Relaxed crystal structures

Mg3Ti4Co4Cu3Sb7 (R3), relaxed in r2SCAN:
{"group": "R3", "cell": {"a": 11.138, "c": 10.449}, "sites": [["Ti", "3a", 0, 0, 0], ["Ti", "9b", 0.1455, 0.4239, -0.0065], ["Mg", "9b", 0.4201, 0.2832, 0.0043], ["Co", "3a", 0, 0, 0.2496], ["Co", "9b", 0.4248, 0.2708, 0.2575], ["Cu", "9b", 0.141, 0.4257, 0.2446], ["Sb", "3a", 0, 0, 0.4923], ["Sb", "9b", 0.1511, 0.4318, 0.4992], ["Sb", "9b", 0.4335, 0.2904, 0.499]]}

Mg3Hf4Co4Cu3Sb7 (R3), relaxed in r2SCAN:
{"group": "R3", "cell": {"a": 11.347, "c": 10.61}, "sites": [["Hf", "3a", 0, 0, 0], ["Hf", "9b", 0.1441, 0.4264, -0.0069], ["Mg", "9b", 0.4188, 0.2822, 0.0033], ["Co", "3a", 0, 0, 0.2488], ["Co", "9b", 0.4263, 0.2756, 0.253], ["Cu", "9b", 0.1437, 0.429, 0.2455], ["Sb", "3a", 0, 0, 0.4949], ["Sb", "9b", 0.1511, 0.4327, 0.4971], ["Sb", "9b", 0.4297, 0.2909, 0.4959]]}

Mg3Hf4Co4Cu3Sb7 (Imm2), relaxed in r2SCAN:
{"group": "Imm2", "cell": {"a": 4.292, "b": 30.263, "c": 6.073}, "sites": [["Mg", "2a", 0, 0, 0], ["Mg", "4d", 0, 0.4254, -0.0073], ["Hf", "4d", 0, 0.1458, -0.0009], ["Hf", "4d", 0, 0.2853, -0.0062], ["Cu", "2b", 0, 0.5, 0.7503], ["Cu", "4d", 0, 0.0723, 0.7496], ["Co", "4d", 0, 0.3535, 0.7397], ["Co", "4d", 0, 0.2147, 0.7465], ["Sb", "2a", 0, 0, 0.5031], ["Sb", "4d", 0, 0.4267, 0.5065], ["Sb", "4d", 0, 0.1443, 0.494], ["Sb", "4d", 0, 0.2846, 0.4929]]}

Sc3Hf4Co4Cu3Sn3Sb4 (Imm2), relaxed in r2SCAN:
{"group": "Imm2", "cell": {"a": 4.306, "b": 30.203, "c": 6.095}, "sites": [["Sc", "2a", 0, 0, 0], ["Sc", "4d", 0, 0.4261, -0.0065], ["Hf", "4d", 0, 0.145, 0.0087], ["Hf", "4d", 0, 0.2849, 0.0055], ["Cu", "2b", 0, 0.5, 0.7498], ["Cu", "4d", 0, 0.0729, 0.7516], ["Co", "4d", 0, 0.354, 0.7535], ["Co", "4d", 0, 0.2146, 0.7561], ["Sn", "2a", 0, 0, 0.5014], ["Sn", "4d", 0, 0.4264, 0.5041], ["Sb", "4d", 0, 0.1452, 0.5005], ["Sb", "4d", 0, 0.285, 0.5038]]}

Sc3Zr4Ir4Cu3Sn3Sb4 (C2), relaxed in r2SCAN:
{"group": "C2", "cell": {"a": 14.045, "b": 6.286, "c": 9.939, "beta": 98.04}, "sites": [["Sc", "2a", 0, 0, 0], ["Zr", "4c", 0.7121, 0.0082, 0.1428], ["Sc", "4c", 0.4274, 0.0096, 0.2838], ["Zr", "4c", 0.1452, 0.0078, 0.4298], ["Sn", "2a", 0, 0.5023, 0], ["Sb", "4c", 0.7138, 0.508, 0.144], ["Sb", "4c", 0.43, 0.5082, 0.2852], ["Sn", "4c", 0.1388, 0.5077, 0.4292], ["Ir", "4c", 0.8543, 0.7588, 0.07], ["Cu", "4c", 0.0713, 0.2554, 0.2157], ["Ir", "4c", 0.2843, 0.7555, 0.3584], ["Cu", "2b", 0, 0.7625, 0.5]]}

Li4Sc3Zr7Ir8Cu3Sn6Sb4 (P2), relaxed in r2SCAN:
{"group": "P2", "cell": {"a": 10.054, "b": 6.422, "c": 10.056, "beta": 89.81}, "sites": [["Cu", "1a", 0, 0, 0], ["Cu", "1a", 0, 0.4833, 0], ["Cu", "1d", 0.5, 0.5027, 0.5], ["Ir", "2e", 0.401, 0.0033, 0.2039], ["Ir", "2e", 0.8001, -0.0005, 0.3999], ["Ir", "2e", 0.9019, 0.5123, 0.6962], ["Ir", "2e", 0.2977, 0.4986, 0.8988], ["Li", "2e", 0.3987, 0.5017, 0.1911], ["Li", "2e", 0.8031, 0.5009, 0.3973], ["Sc", "2e", 0.1993, 0.2377, 0.1018], ["Zr", "2e", 0.1004, 0.7608, 0.8029], ["Zr", "2e", 0.6015, 0.2368, 0.297], ["Zr", "2e", 0.6999, 0.7677, 0.6001], ["Zr", "1b", 0, 0.2434, 0.5], ["Sc", "1c", 0.5, 0.7667, 0], ["Sb", "2e", 0.1999, 0.7565, 0.0981], ["Sn", "2e", 0.0962, 0.2452, 0.8029], ["Sn", "2e", 0.5989, 0.7512, 0.2988], ["Sn", "2e", 0.6993, 0.2549, 0.6], ["Sb", "1b", 0, 0.7611, 0.5], ["Sb", "1c", 0.5, 0.2451, 0]]}

Li4Sc3Zr7Ir8Cu3Sn6Sb4 (Pm), relaxed in r2SCAN:
{"group": "Pm", "cell": {"a": 11.056, "b": 4.496, "c": 13.588, "beta": 106.22}, "sites": [["Sc", "1a", 0, 0, 0], ["Zr", "1b", 0.29, 0.5, 0.9028], ["Sc", "1a", 0.5924, 0, 0.8068], ["Sc", "1b", 0.8989, 0.5, 0.7093], ["Zr", "1a", 0.1939, 0, 0.6125], ["Zr", "1b", 0.487, 0.5, 0.512], ["Zr", "1a", 0.788, 0, 0.4042], ["Zr", "1b", 0.0943, 0.5, 0.306], ["Zr", "1a", 0.3875, 0, 0.1972], ["Zr", "1b", 0.6922, 0.5, 0.0979], ["Cu", "1b", 0.0436, 0.5, 0.9041], ["Ir", "1a", 0.3422, 0, 0.8061], ["Cu", "1b", 0.6437, 0.5, 0.7062], ["Ir", "1a", 0.938, 0, 0.6005], ["Ir", "1b", 0.2382, 0.5, 0.5093], ["Ir", "1a", 0.5406, 0, 0.4061], ["Ir", "1b", 0.8418, 0.5, 0.306], ["Ir", "1a", 0.1437, 0, 0.2062], ["Ir", "1b", 0.4464, 0.5, 0.0995], ["Ir", "1a", 0.7466, 0, 0.0052], ["Sn", "1a", 0.0891, 0, 0.8041], ["Sb", "1b", 0.3955, 0.5, 0.709], ["Sn", "1a", 0.6904, 0, 0.6122], ["Sb", "1b", -0.0077, 0.5, 0.5105], ["Sn", "1a", 0.2942, 0, 0.4102], ["Sn", "1b", 0.5891, 0.5, 0.3035], ["Sn", "1a", 0.8943, 0, 0.2047], ["Sn", "1b", 0.1933, 0.5, 0.1002], ["Sb", "1a", 0.4922, 0, -0.0013], ["Sb", "1b", 0.7938, 0.5, 0.8996], ["Li", "1b", 0.7401, 0.5, 0.5075], ["Li", "1a", 0.0423, 0, 0.4083], ["Cu", "1b", 0.3466, 0.5, 0.3069], ["Li", "1a", 0.6421, 0, 0.2023], ["Li", "1b", 0.9455, 0.5, 0.1039]]}

Li4Sc3Zr7Ir8Cu3Sn6Sb4 (Cm), relaxed in r2SCAN:
{"group": "Cm", "cell": {"a": 23.39, "b": 4.492, "c": 12.831, "beta": 105.91}, "sites": [["Sc", "2a", 0, 0, 0], ["Zr", "2a", 0.6007, 0, 0.2936], ["Zr", "2a", 0.2008, 0, 0.6019], ["Sc", "2a", 0.7998, 0, 0.9088], ["Sc", "2a", 0.402, 0, 0.1967], ["Zr", "2a", -0.0001, 0, 0.5059], ["Zr", "2a", 0.6024, 0, 0.8112], ["Zr", "2a", 0.1995, 0, 0.0981], ["Zr", "2a", 0.8031, 0, 0.4054], ["Zr", "2a", 0.4023, 0, 0.7026], ["Cu", "2a", 0.5008, 0, 0.1252], ["Ir", "2a", 0.0985, 0, 0.4241], ["Ir", "2a", 0.7006, 0, 0.7299], ["Cu", "2a", 0.3014, 0, 0.0295], ["Ir", "2a", 0.9027, 0, 0.3302], ["Ir", "2a", 0.5025, 0, 0.6307], ["Ir", "2a", 0.1007, 0, 0.9289], ["Ir", "2a", 0.7023, 0, 0.2241], ["Ir", "2a", 0.3009, 0, 0.5257], ["Ir", "2a", 0.8993, 0, 0.8282], ["Sn", "2a", -0.0002, 0, 0.2442], ["Sn", "2a", 0.6021, 0, 0.5526], ["Sn", "2a", 0.2029, 0, 0.8577], ["Sn", "2a", 0.8034, 0, 0.1489], ["Sb", "2a", 0.4016, 0, 0.4555], ["Sb", "2a", -0.0007, 0, 0.7576], ["Sb", "2a", 0.5995, 0, 0.0523], ["Sn", "2a", 0.1988, 0, 0.3478], ["Sn", "2a", 0.8014, 0, 0.6523], ["Sb", "2a", 0.4019, 0, 0.9554], ["Li", "2a", 0.5016, 0, 0.3771], ["Li", "2a", 0.102, 0, 0.6817], ["Li", "2a", 0.3014, 0, 0.2772], ["Cu", "2a", 0.6999, 0, 0.4732], ["Li", "2a", 0.3011, 0, 0.7771]]}

Li4Sc3Zr7Co8Cu3Sn6Sb4 (Cm), relaxed in r2SCAN:
{"group": "Cm", "cell": {"a": 22.745, "b": 4.367, "c": 12.434, "beta": 105.74}, "sites": [["Sc", "2a", 0, 0, 0], ["Zr", "2a", 0.6018, 0, 0.2997], ["Zr", "2a", 0.2004, 0, 0.607], ["Sc", "2a", 0.7988, 0, 0.9089], ["Sc", "2a", 0.401, 0, 0.204], ["Zr", "2a", 0.9975, 0, 0.511], ["Zr", "2a", 0.6011, 0, 0.8145], ["Zr", "2a", 0.1957, 0, 0.1018], ["Zr", "2a", 0.8036, 0, 0.4129], ["Zr", "2a", 0.4027, 0, 0.7042], ["Cu", "2a", 0.5001, 0, 0.1291], ["Co", "2a", 0.0989, 0, 0.4304], ["Co", "2a", 0.6994, 0, 0.7315], ["Cu", "2a", 0.3003, 0, 0.0326], ["Co", "2a", 0.9017, 0, 0.3381], ["Co", "2a", 0.5005, 0, 0.6339], ["Co", "2a", 0.0997, 0, 0.9312], ["Co", "2a", 0.6993, 0, 0.2264], ["Co", "2a", 0.3012, 0, 0.5295], ["Co", "2a", 0.9005, 0, 0.8312], ["Sn", "2a", 0.9998, 0, 0.2549], ["Sn", "2a", 0.6, 0, 0.5567], ["Sn", "2a", 0.1998, 0, 0.8574], ["Sn", "2a", 0.8014, 0, 0.1576], ["Sb", "2a", 0.4006, 0, 0.459], ["Sb", "2a", 0.999, 0, 0.7603], ["Sb", "2a", 0.6003, 0, 0.0539], ["Sn", "2a", 0.1988, 0, 0.3523], ["Sn", "2a", 0.8025, 0, 0.6578], ["Sb", "2a", 0.4016, 0, 0.9531], ["Li", "2a", 0.5015, 0, 0.3823], ["Li", "2a", 0.1001, 0, 0.6828], ["Li", "2a", 0.2995, 0, 0.2813], ["Cu", "2a", 0.7002, 0, 0.4815], ["Li", "2a", 0.3008, 0, 0.7806]]}

Li4Sc3Zr7Ir8Cu3Sn6Sb4 (Pm), relaxed in r2SCAN:
{"group": "Pm", "cell": {"a": 6.366, "b": 4.523, "c": 22.524, "beta": 89.96}, "sites": [["Sc", "1a", 0, 0, 0], ["Cu", "1b", 0.249, 0.5, -0.0013], ["Sn", "1a", 0.4974, 0, 0.0007], ["Sc", "1b", 0.4955, 0.5, 0.0942], ["Cu", "1a", 0.7523, 0, 0.0974], ["Sn", "1b", 0.0046, 0.5, 0.0961], ["Sc", "1a", 0.0219, 0, 0.1929], ["Ir", "1b", 0.2687, 0.5, 0.1979], ["Sb", "1a", 0.51, 0, 0.1938], ["Li", "1b", 0.7627, 0.5, 0.198], ["Zr", "1b", 0.5093, 0.5, 0.2982], ["Ir", "1a", 0.7556, 0, 0.2966], ["Sn", "1b", 0.0084, 0.5, 0.2964], ["Li", "1a", 0.2558, 0, 0.2959], ["Zr", "1a", 0.0082, 0, 0.3988], ["Ir", "1b", 0.2581, 0.5, 0.3984], ["Sn", "1a", 0.5091, 0, 0.4001], ["Li", "1b", 0.759, 0.5, 0.3998], ["Zr", "1b", 0.507, 0.5, 0.502], ["Ir", "1a", 0.7592, 0, 0.5024], ["Sn", "1b", 0.0113, 0.5, 0.5017], ["Cu", "1a", 0.2514, 0, 0.5002], ["Zr", "1a", 0.0159, 0, 0.6055], ["Ir", "1b", 0.2571, 0.5, 0.6047], ["Sn", "1a", 0.5056, 0, 0.6044], ["Li", "1b", 0.7577, 0.5, 0.603], ["Zr", "1b", 0.5024, 0.5, 0.7057], ["Ir", "1a", 0.7588, 0, 0.7043], ["Sb", "1b", 0.0086, 0.5, 0.7059], ["Zr", "1a", 0.0074, 0, 0.8041], ["Ir", "1b", 0.2574, 0.5, 0.8049], ["Sb", "1a", 0.5055, 0, 0.8034], ["Zr", "1b", 0.5072, 0.5, 0.9028], ["Ir", "1a", 0.7534, 0, 0.9012], ["Sb", "1b", 0.0031, 0.5, 0.9034]]}
